Relaxed crystal structures

YMnGa (P63/mmc), relaxed in r2SCAN:
{"group": "P6_3/mmc", "cell": {"a": 4.518, "c": 7.099}, "sites": [["Y", "2a", 0, 0, 0], ["Mn", "2c", "1/3", "2/3", 0.25], ["Ga", "2d", "1/3", "2/3", 0.75]]}

YMnGe (P63/mmc), relaxed in r2SCAN:
{"group": "P6_3/mmc", "cell": {"a": 4.466, "c": 6.967}, "sites": [["Y", "2a", 0, 0, 0], ["Mn", "2c", "1/3", "2/3", 0.25], ["Ge", "2d", "1/3", "2/3", 0.75]]}

YMnZn (P63/mmc), relaxed in r2SCAN:
{"group": "P6_3/mmc", "cell": {"a": 4.54, "c": 7.027}, "sites": [["Y", "2a", 0, 0, 0], ["Mn", "2c", "1/3", "2/3", 0.25], ["Zn", "2d", "1/3", "2/3", 0.75]]}

YMnBe (P63/mmc), relaxed in r2SCAN:
{"group": "P6_3/mmc", "cell": {"a": 4.328, "c": 7.114}, "sites": [["Y", "2a", 0, 0, 0], ["Mn", "2c", "1/3", "2/3", 0.25], ["Be", "2d", "1/3", "2/3", 0.75]]}

YMnCu (Imma), relaxed in r2SCAN:
{"group": "Imma", "cell": {"a": 5.473, "b": 5.277, "c": 7.644}, "sites": [["Y", "4e", 0, 0.25, 0.1269], ["Mn", "4b", 0, 0, 0.5], ["Cu", "4d", 0.25, 0.25, 0.75]]}

YMnRh (Imma), relaxed in r2SCAN:
{"group": "Imma", "cell": {"a": 5.642, "b": 5.128, "c": 7.513}, "sites": [["Y", "4e", 0, 0.25, 0.1248], ["Mn", "4b", 0, 0, 0.5], ["Rh", "4d", 0.25, 0.25, 0.75]]}

YMnPd (Imma), relaxed in r2SCAN:
{"group": "Imma", "cell": {"a": 5.674, "b": 5.2, "c": 7.781}, "sites": [["Y", "4e", 0, 0.25, 0.1299], ["Mn", "4b", 0, 0, 0.5], ["Pd", "4d", 0.25, 0.25, 0.75]]}

YMnNi (P63/mmc), relaxed in r2SCAN:
{"group": "P6_3/mmc", "cell": {"a": 4.169, "c": 7.514}, "sites": [["Y", "2a", 0, 0, 0], ["Mn", "2c", "1/3", "2/3", 0.25], ["Ni", "2d", "1/3", "2/3", 0.75]]}

YMnNi (Cmcm), relaxed in r2SCAN:
{"group": "Cmcm", "cell": {"a": 5.462, "b": 8.901, "c": 8.507}, "sites": [["Y", "8f", 0, 0.3214, 0.0564], ["Mn", "8g", 0.2421, 0.0607, 0.25], ["Ni", "4a", 0, 0, 0], ["Ni", "4c", 0, 0.8129, 0.25]]}

YMnNi (Pnma), relaxed in r2SCAN:
{"group": "Pnma", "cell": {"a": 6.657, "b": 4.198, "c": 7.821}, "sites": [["Y", "4c", 0.0309, 0.25, 0.683], ["Mn", "4c", 0.1362, 0.25, 0.0616], ["Ni", "4c", 0.7722, 0.25, 0.1134]]}

YMnNi (C2/m), relaxed in r2SCAN:
{"group": "I2/m", "cell": {"a": 6.928, "b": 3.962, "c": 8.212, "beta": 97.09}, "sites": [["Y", "4i", 0.7451, 0, 0.4348], ["Mn", "4i", 0.8916, 0, 0.8082], ["Ni", "4i", 0.5397, 0, 0.8571]]}

YMnCu (C2/m), relaxed in r2SCAN:
{"group": "I2/m", "cell": {"a": 6.827, "b": 4.29, "c": 8.025, "beta": 95.7}, "sites": [["Y", "4i", 0.7505, 0, 0.4374], ["Mn", "4i", 0.9047, 0, 0.8175], ["Cu", "4i", 0.5393, 0, 0.8517]]}

YMnRu (Imma), relaxed in r2SCAN:
{"group": "Imma", "cell": {"a": 5.453, "b": 5.187, "c": 7.666}, "sites": [["Y", "4e", 0, 0.25, 0.1239], ["Mn", "4b", 0, 0, 0.5], ["Ru", "4d", 0.25, 0.25, 0.75]]}

YMnPd (C2/m), relaxed in r2SCAN:
{"group": "I2/m", "cell": {"a": 7.178, "b": 4.126, "c": 8.53, "beta": 100.26}, "sites": [["Y", "4i", 0.7505, 0, 0.4385], ["Mn", "4i", 0.9006, 0, 0.8267], ["Pd", "4i", 0.5317, 0, 0.846]]}
